Relaxed structures: amorphous Si29Ge17Te54

A learned potential made each cell by melting and quenching, and DFT then relaxed it at 0 K.

A cell of the glass, with its volume free (17 Ge, 29 Si and 54 Te atoms), relaxed in r2SCAN+rVV10:
100
Lattice="14.8366 0 0 0 14.8366 0 0 0 14.8366" pbc="T T T"
Te 11.951 8.862 0.131
Si 9.579 9.64 0.088
Te 11.235 1.047 0.167
Te 2.143 11.92 0.389
Te 12.488 4.805 0.643
Si 1.404 5.246 0.624
Ge 14.737 1.207 0.742
Te 9.184 12.181 0.731
Te 6.075 1.856 1.045
Ge 4.671 11.645 1.158
Te 8.89 4.71 1.254
Te 13.377 12.585 1.363
Te 4.898 5.983 1.504
Te 2.425 1.357 1.632
Si 11.174 13.789 1.555
Te 8.022 8.733 1.825
Si 6.556 4.164 1.944
Si 12.618 10.23 2.133
Ge 11.658 2.862 2.169
Ge 9.238 2.297 2.599
Te 14.766 9.075 2.803
Ge 2.197 12.236 3.06
Te 1.651 5.387 3.192
Te 4.659 13.786 3.229
Ge 9.249 6.827 3.345
Ge 9.348 11.792 3.444
Te 3.958 10.045 3.456
Te 13.75 2.09 3.566
Te 10.325 14.237 3.882
Si 11.311 10.529 4.078
Si 6.61 4.338 4.279
Si 14.549 4.324 4.455
Te 6.804 6.799 4.673
Si 5.273 11.845 4.681
Te 12.36 5.541 4.893
Te 4.549 3.055 4.963
Te 8.83 3.451 5.182
Si 14.142 9.364 5.208
Te 7.608 11.059 5.25
Te 13.081 11.655 5.527
Te 10.351 8.747 5.62
Te 1.915 0.189 5.761
Si 12.653 7.766 6.068
Ge 1.811 12.148 6.082
Te 1.423 9.001 6.527
Te 0.824 3.849 6.706
Te 8.334 14.249 6.807
Te 12.652 0.729 7.001
Ge 7.683 1.86 6.992
Si 5.281 2.028 7.138
Te 4.468 12.225 7.095
Si 0.185 1.438 7.211
Ge 3.787 0.034 7.831
Si 13.063 8.073 8.373
Si 14.783 9.765 8.518
Te 0.499 12.246 8.47
Te 9.618 6.332 8.61
Te 11.003 12.381 8.616
Te 4.899 3.832 8.933
Te 8.947 2.662 9.088
Te 8.021 10.071 9.054
Te 0.11 6.518 9.202
Te 4.193 8.194 9.16
Ge 13.11 14.056 9.235
Ge 9.154 14.364 9.412
Te 1.114 1.009 9.544
Si 11.232 7.781 9.896
Si 7.056 3.889 10.25
Si 6.453 8.439 10.238
Te 6.199 14.025 10.185
Ge 7.697 6.302 10.451
Ge 0.504 8.917 10.671
Si 9.917 9.542 10.727
Si 11.046 11.536 11.012
Si 2.873 9.205 11.088
Te 11.884 1.022 11.206
Te 3.158 11.723 11.382
Si 14.338 1.495 11.515
Te 13.408 11.54 11.792
Ge 14.606 6.826 11.922
Si 5.623 12.116 11.924
Te 11.958 6.673 12.021
Si 5.897 0.724 12.234
Ge 6.53 9.846 12.219
Te 3.568 1.636 12.311
Te 0.213 3.788 12.278
Te 3.871 5.589 12.263
Te 9.506 12.934 12.416
Te 7.378 2.793 12.549
Si 8.766 9.128 12.746
Te 8.366 6.62 12.966
Si 3.294 7.923 13.035
Ge 12.546 13.81 13.09
Te 0.402 14.658 13.181
Te 6.031 13.651 13.955
Te 5.152 9.067 14.306
Si 3.548 4.717 14.637
Si 3.859 2.401 14.745
Si 14.639 3.624 14.793
Te 1.384 7.774 14.761

A cell of the glass, with its volume free (17 Ge, 29 Si and 54 Te atoms), relaxed in r2SCAN+rVV10:
100
Lattice="14.7235 0 0 0 14.7235 0 0 0 14.7235" pbc="T T T"
Te 0.334 1.719 0.039
Si 8.778 1.144 0.089
Ge 9.251 5.065 0.058
Te 6.775 8.985 0.103
Te 6.525 2.229 0.155
Si 4.599 7.659 0.321
Te 2.671 9.36 0.37
Te 3.899 3.956 0.491
Te 0.474 11.994 0.642
Te 6.779 12.811 0.868
Si 1.486 3.763 0.997
Si 13.155 6.447 1.017
Ge 10.59 11.3 1.293
Ge 13.026 10.79 1.753
Ge 5.878 0.421 1.944
Te 3.292 0.005 2.247
Te 9.878 0.742 2.306
Te 12.684 4.42 2.427
Si 13.324 8.406 2.388
Te 8.573 5.057 2.64
Te 4.296 6.795 2.706
Si 2.631 8.654 2.766
Ge 9.163 12.9 2.847
Te 9.469 9.267 2.873
Ge 6.281 9.964 3.354
Te 1.237 3.656 3.549
Te 13.78 0.128 3.605
Si 10.842 5.575 3.681
Si 11.433 7.881 3.712
Ge 13.135 12.256 3.829
Si 2.899 1.781 3.995
Te 0.521 7.987 4.024
Te 6.938 1.347 4.174
Te 3.669 10.564 4.211
Te 4.92 3.21 4.269
Te 7.219 12.126 4.783
Te 10.835 12.788 5.075
Te 0.469 11.792 5.422
Te 6.723 8.327 5.51
Ge 9.303 10.479 5.502
Si 11.058 4.79 5.903
Te 12.291 8.836 5.858
Ge 0.121 14.346 5.941
Si 2.221 0.89 6.06
Te 10.666 2.305 6.11
Si 4.408 8.983 6.114
Te 3.209 6.758 6.526
Te 4.261 14.303 6.787
Te 13.411 5.151 6.884
Te 9.174 6.108 6.978
Te 6.538 3.3 7.625
Te 2.269 2.806 7.736
Te 8.086 14.313 7.713
Ge 10.886 7.862 7.844
Te 12.521 11.681 7.826
Te 4.112 10.56 8.044
Si 4.545 1.724 8.112
Ge 13.609 14.052 8.192
Te 0.374 9.149 8.585
Ge 10.587 2.284 8.749
Si 8.19 1.828 8.847
Si 2.298 7.53 8.785
Te 7.873 10.781 8.83
Si 12.362 6.226 8.911
Te 5.98 6.892 9.444
Ge 10.054 9.55 9.467
Si 11.962 0.427 9.682
Si 4.164 8.609 9.671
Te 1.017 13.445 9.652
Si 8.543 13.027 9.825
Si 14.144 7.327 10.068
Si 11.724 11.205 10.108
Te 11.107 4.429 10.22
Te 1.344 5.675 10.217
Si 4.71 1.06 10.386
Te 4.873 13.292 10.661
Ge 10.739 13.293 10.728
Te 7.147 1.722 11.211
Te 9.638 7.622 11.167
Te 13.312 1.619 11.431
Si 7.135 7.691 11.579
Si 7.163 13.842 11.566
Te 3.058 2.306 11.786
Si 0.134 14.357 11.808
Te 3.982 9.645 11.926
Ge 12.815 10.634 12.143
Te 14.032 8.35 12.43
Si 6.576 9.862 12.384
Te 7.054 5.441 12.98
Si 1.87 0.472 13.13
Si 10.269 12.985 13.102
Ge 4.31 5.901 13.326
Te 10.389 10.44 13.347
Ge 13.834 12.658 13.25
Te 10.289 2.85 13.717
Si 8.178 13.837 13.727
Te 3.065 13.184 13.816
Te 11.231 6.731 14.091
Te 0.631 5.87 14.627
Te 11.999 13.946 14.646

A cell of the glass, with its volume free (17 Ge, 29 Si and 54 Te atoms), relaxed in r2SCAN+rVV10:
100
Lattice="14.8341 0 0 0 14.8341 0 0 0 14.8341" pbc="T T T"
Te 1.968 2.283 0.569
Te 4.284 13.315 0.85
Si 2.601 8.949 1.016
Ge 2.005 14.525 1.105
Te 8.395 9.762 1.228
Te 1.125 10.997 1.16
Te 10.95 10.799 1.367
Ge 6.143 0.201 1.493
Te 13.02 0.768 1.557
Te 14.357 4.98 2.05
Si 14.801 2.512 2.06
Te 5.54 2.667 2.186
Te 7.622 5.92 2.405
Te 11.369 7.184 2.564
Si 9.003 7.984 2.902
Te 7.624 13.749 3.228
Si 2.573 8.402 3.285
Te 9.648 2.347 3.482
Te 3.84 6.224 3.501
Ge 1.464 14.44 3.574
Te 0.061 8.217 3.695
Te 14.622 12.512 4.133
Ge 0.533 1.766 4.236
Si 8.864 4.619 4.255
Si 0.086 5.772 4.395
Te 3.465 10.332 4.609
Si 7.879 0.958 4.675
Si 6.021 2.383 4.674
Te 3.785 14.163 4.702
Ge 10.898 5.955 4.775
Te 10.765 12.463 4.864
Te 8.553 9.131 5.119
Si 2.293 5.322 5.232
Te 13.136 1.358 5.487
Si 2.138 3.005 5.544
Si 12.896 13.695 5.581
Si 4.061 1.621 5.735
Ge 1.111 10.349 5.94
Te 7.038 4.296 6.007
Te 13.072 5.048 5.99
Ge 10.406 7.779 6.33
Te 12.558 9.18 6.851
Te 8.638 0.402 7.015
Si 11.263 11.35 7.102
Te 5.688 8.461 7.312
Si 2.398 5.85 7.592
Te 1.111 3.576 7.809
Te 1.629 12.265 7.797
Te 5.937 12.351 7.761
Te 12.808 13.123 8.023
Te 1.534 8.258 8.143
Te 4.471 1.536 8.227
Te 9.567 6.305 8.299
Si 6.452 14.784 8.261
Te 9.296 10.898 8.566
Ge 6.735 6.402 8.809
Si 3.853 9.209 8.835
Si 3.736 11.649 8.921
Te 12.488 2.436 9.171
Te 3.997 5.414 9.558
Te 13.12 6.347 9.948
Te 0.758 0.012 10.054
Ge 10.817 9.543 10.327
Ge 7.382 0.533 10.423
Te 13.226 10.704 10.502
Te 7.294 3.182 10.599
Si 14.36 2.081 10.836
Ge 10.623 6.939 10.774
Ge 4.326 7.781 10.774
Te 9.805 14.531 10.751
Si 10.991 1.912 11.212
Te 6.941 7.871 11.182
Si 3.49 12.35 11.194
Ge 9.804 4.106 11.295
Te 1.205 3.882 11.351
Te 1.987 10.452 11.921
Si 2.356 14.34 11.953
Si 14.184 5.402 12.102
Ge 14.418 7.818 12.123
Te 5.818 12.157 12.178
Si 6.153 14.626 12.323
Te 4.103 1.297 12.387
Te 9.536 10.435 12.479
Si 12.923 1.852 12.611
Si 13.121 11.319 12.933
Ge 3.818 7.395 13.219
Ge 6.905 3.067 13.366
Te 11.824 13.412 13.447
Si 0.526 11.632 13.618
Te 12.797 4.063 13.763
Te 4.948 5.091 13.796
Ge 7.238 6.595 13.842
Te 12.328 7.577 13.835
Si 0.942 13.941 13.836
Te 9.11 4.491 13.903
Si 11.538 9.929 13.899
Si 13.661 0.17 14.018
Te 7.802 0.294 14.214
Te 1.532 7.13 14.48
Te 4.884 9.243 14.799

A cell of the glass, with its volume free (17 Ge, 29 Si and 54 Te atoms), relaxed in r2SCAN+rVV10:
100
Lattice="14.7422 0 0 0 14.7422 0 0 0 14.7422" pbc="T T T"
Si 13.675 8.407 0.234
Te 12.1 12.709 0.435
Te 8.749 0.302 0.808
Te 14.227 3.467 0.902
Te 0.753 10.019 0.954
Si 12.029 2.235 1.111
Te 10.245 4.045 1.067
Te 8.639 10.962 1.308
Te 5.788 4.36 1.629
Te 2.382 6.508 1.819
Ge 13.979 11.87 2.06
Te 0.986 13.801 2.103
Te 12.764 7.447 2.37
Te 4.872 9.36 2.419
Ge 10.399 13.513 2.444
Te 2.739 2.084 2.553
Te 5.608 13.527 2.612
Si 3.526 4.454 2.822
Si 6.615 11.199 2.834
Si 11.985 0.671 2.904
Te 8.661 7.109 2.878
Si 14.278 4.104 3.312
Ge 0.254 6.385 3.332
Si 14.212 0.249 3.728
Te 8.688 2.701 3.661
Ge 6.242 6.186 3.714
Ge 0.709 2.269 4.237
Si 10.954 2.056 4.498
Te 13.128 11.352 4.515
Te 12.058 4.451 4.629
Ge 5.293 2.354 5.015
Si 4.813 13.367 5.034
Si 7.314 10.865 5.109
Si 8.575 7.948 5.207
Te 3.797 4.595 5.305
Te 9.744 10.19 5.294
Te 3.253 11.39 5.344
Ge 7.606 4.573 5.359
Si 14.198 13.396 5.481
Te 1.153 7.313 5.573
Te 6.238 8.734 5.984
Te 3.644 0.511 6.139
Te 6.905 12.968 6.404
Si 1.367 12.522 6.554
Te 10.242 1.099 6.694
Te 0.647 2.764 6.839
Te 9.283 6.087 6.756
Si 13.359 4.32 6.889
Te 12.202 8.214 7.062
Si 14.121 6.544 7.191
Te 6.599 3.113 7.269
Ge 13.468 13.912 7.746
Te 1.077 10.305 7.791
Te 10.043 12.308 8.389
Si 12.005 0.971 8.535
Si 13.458 9.87 8.541
Te 1.274 14.146 8.598
Ge 12.194 3.452 8.906
Si 12.492 11.99 8.879
Te 9.621 3.578 9.395
Si 0.088 6.518 9.44
Te 4.335 9.744 9.428
Te 2.552 5.981 9.579
Te 4.119 2.269 9.981
Si 10.77 14.198 9.992
Te 10.102 7.899 10.147
Si 13.646 4.706 10.445
Te 6.455 6.277 10.417
Si 13.967 8.553 10.412
Te 5.393 13.555 10.614
Ge 1.191 12.386 10.775
Te 0.329 2.719 10.973
Ge 3.586 11.661 11.041
Si 2.556 3.911 11.086
Te 8.842 0.329 11.338
Ge 5.686 8.617 11.281
Te 12.512 12.792 11.298
Si 8.652 6.524 11.677
Si 12.088 7.83 11.674
Si 3.908 0.546 11.829
Si 9.349 4.299 11.823
Te 7.526 10.411 11.845
Te 0.712 9.868 11.938
Si 12.79 5.729 12.38
Te 1.645 14.346 12.548
Te 7.383 3.083 12.779
Ge 6.427 13.344 13.243
Ge 11.217 4.152 13.34
Te 4.028 7.875 13.28
Te 12.123 1.603 13.355
Te 3.074 4.121 13.486
Ge 5.716 5.233 13.528
Te 0.138 6.655 13.534
Ge 10.182 14.297 13.523
Te 11.708 9.327 13.685
Te 3.995 11.773 13.778
Te 5.048 0.864 14.028
Te 8.329 7.028 14.141
Ge 7.445 9.517 14.268
Si 5.086 9.647 14.687

A cell of the glass, with its volume free (17 Ge, 29 Si and 54 Te atoms), relaxed in r2SCAN+rVV10:
100
Lattice="14.718 0 0 0 14.718 0 0 0 14.718" pbc="T T T"
Te 13.277 1.108 0.023
Si 8.864 3.62 0.011
Si 7.325 5.444 0.249
Te 1.303 7.927 0.329
Si 7.658 1.691 0.48
Te 9.272 14.495 0.646
Te 2.255 2.734 0.782
Te 12.022 8.304 0.83
Te 5.053 9.709 0.792
Si 13.925 6.633 0.878
Te 0.202 11.823 0.901
Ge 1.164 0.015 1.089
Te 10.557 3.897 1.924
Te 3.709 13.551 2.043
Ge 4.242 1.451 2.076
Ge 12.376 1.915 2.396
Si 6.604 1.856 2.564
Si 7.265 5.783 2.578
Te 9.215 7.4 2.74
Si 14.117 5.703 3.079
Si 1.611 3.192 3.192
Te 5.213 7.034 3.329
Te 11.753 14.323 3.566
Ge 13.994 3.359 3.717
Te 1.862 5.664 3.653
Si 7.298 3.732 3.811
Te 6.731 14.393 3.861
Te 9.46 11.009 4.057
Te 3.128 1.664 4.451
Te 5.326 11.1 4.483
Te 12.985 7.084 4.838
Si 8.513 8.723 4.819
Ge 10.61 5.745 4.949
Si 6.165 8.898 4.906
Te 9.333 2.731 5.143
Te 1.791 9.113 5.425
Te 0.831 13.255 5.419
Ge 8.607 0.091 5.663
Si 13.172 14.125 5.671
Te 5.854 4.302 5.777
Te 12.573 10.182 6.126
Si 9.572 12.485 6.099
Si 14.047 3.373 6.201
Te 9.417 7.403 6.739
Si 11.843 12.516 6.752
Si 13.33 1.278 7.025
Si 7.58 3.05 7.065
Te 12.059 4.633 7.222
Si 0.159 9.987 7.18
Te 2.978 5.565 7.336
Te 5.732 8.121 7.308
Si 3.446 9.148 7.369
Si 1.137 12.056 7.688
Te 7.04 0.664 7.832
Si 1.132 3.915 7.761
Te 7.938 11.766 7.888
Te 2.318 1.689 7.951
Te 11.109 2.007 8.001
Te 3.573 11.539 8.124
Si 2.462 7.563 8.807
Ge 0.048 0.847 8.922
Te 8.383 4.25 9.041
Te 0.037 8.271 9.05
Te 11.795 13.187 9.149
Si 9.663 11.972 9.795
Ge 4.756 3.411 9.896
Te 9.834 9.477 9.932
Te 0.665 13.223 9.902
Ge 8.537 1.639 10.13
Ge 0.601 4.386 10.141
Te 12.005 6.418 10.611
Te 5.139 13.932 10.71
Te 13.743 2.383 10.828
Te 3.576 7.322 11.124
Ge 6.151 1.664 11.163
Te 7.695 6.674 11.312
Te 2.623 3.224 11.492
Ge 5.464 5.274 11.484
Te 6.33 10.429 11.694
Te 9.562 13.646 11.701
Si 11.312 8.603 11.78
Te 2.045 10.533 11.809
Ge 1.33 5.891 12.185
Te 13.082 10.297 12.216
Ge 0.383 8.524 12.491
Te 10.108 3.244 12.555
Si 11.418 5.422 12.839
Ge 5.897 12.768 12.916
Te 1.832 14.524 13.184
Si 10.526 7.459 13.69
Si 8.207 12.912 13.691
Te 5.677 1.173 13.766
Ge 8.087 7.36 13.786
Si 1.991 12.096 13.752
Si 7.002 9.51 13.923
Te 13.603 4.697 13.968
Te 4.991 5.093 14.11
Te 12.8 13.093 14.356
Ge 4.234 12.044 14.626
Te 9.09 10.771 14.653

A cell of the glass, with its volume free (17 Ge, 29 Si and 54 Te atoms), relaxed in r2SCAN+rVV10:
100
Lattice="14.8045 0 0 0 14.8045 0 0 0 14.8045" pbc="T T T"
Te 4.109 4.846 0.227
Te 4.222 8.812 0.445
Te 8.748 4.017 0.478
Si 11.026 10.537 0.55
Te 12.254 1.731 0.668
Te 13.381 9.809 0.903
Te 1.018 13.783 1.272
Te 0.555 3.329 1.431
Ge 11.432 14.172 1.412
Si 3.868 11.059 1.505
Si 7.546 9.809 1.769
Te 4.992 1.012 1.877
Te 6.2 11.942 1.996
Si 2.631 4.564 2.238
Te 9.129 0.246 2.365
Ge 11.01 4.399 2.527
Te 7.353 7.397 2.661
Te 9.695 10.785 2.68
Ge 4.763 7.769 2.847
Te 10.764 7.059 3.085
Te 12.927 12.795 3.088
Te 1.188 8.447 3.202
Ge 3.655 2.682 3.382
Si 2.786 10.51 3.519
Si 2.825 6.542 3.643
Te 13.946 4.977 4.343
Te 1.979 12.586 4.432
Si 9.835 1.44 4.497
Te 1.6 1.589 4.533
Te 9.282 3.885 4.526
Te 4.767 9.551 4.732
Te 5.504 3.607 4.966
Te 12.267 1.471 5.152
Ge 12.127 6.585 5.22
Si 12.28 13.773 5.316
Te 6.457 14.087 5.62
Si 2.61 6.342 6.034
Te 13.278 8.785 6.128
Si 8.767 0.188 6.179
Te 6.711 6.555 6.326
Te 10.141 12.896 6.262
Ge 0.463 5.291 6.6
Te 9.294 9.364 6.62
Te 14.14 12.804 6.74
Si 2.297 1.837 6.924
Ge 4.574 2.626 7.159
Te 1.928 8.596 7.193
Si 4.521 6.241 7.467
Ge 5.339 0.345 7.734
Te 11.429 5.898 7.729
Si 7.371 8.435 7.883
Te 0.477 3.139 8.081
Ge 11.358 8.574 8.073
Te 2.836 14.483 8.129
Te 8.895 1.685 8.224
Ge 14.131 7.003 8.16
Te 5.592 10.166 8.405
Si 3.976 8.216 8.621
Si 13.149 13.001 9.081
Te 4.479 4.333 9.156
Te 12.642 0.653 9.5
Te 9.202 12.272 9.83
Te 6.125 14.231 10.03
Si 8.615 14.715 10.041
Te 7.91 7.453 10.148
Te 0.574 12.31 10.077
Si 11.621 11.677 10.336
Ge 11.293 9.244 10.536
Te 12.812 4.159 10.745
Te 8.983 4.094 11.09
Te 3.583 7.71 11.061
Te 13.79 8.677 11.288
Te 1.876 2.536 11.393
Ge 6.375 4.796 11.412
Si 5.993 8.339 11.563
Si 11.974 0.171 11.886
Si 9.604 0.388 12.194
Te 6.409 10.695 12.329
Si 14.365 3.207 12.385
Si 12.347 12.693 12.384
Si 14.752 12.614 12.496
Te 5.979 2.246 12.628
Ge 8.621 2.438 13.148
Te 4.068 13.763 13.077
Si 2.455 0.931 13.234
Si 13.484 1.232 13.333
Ge 9.497 5.826 13.302
Te 1.433 10.737 13.359
Te 6.732 6.894 13.581
Te 10.15 8.961 13.598
Te 8.66 13.387 13.73
Si 0.468 14.588 13.723
Ge 13.61 7.951 13.801
Te 1.172 6.818 14.029
Si 14.633 4.704 14.192
Ge 7.629 9.351 14.202
Si 11.017 12.64 14.349
Ge 4.071 2.249 14.592
Te 12.332 5.769 14.607
Si 2.684 12.408 14.786
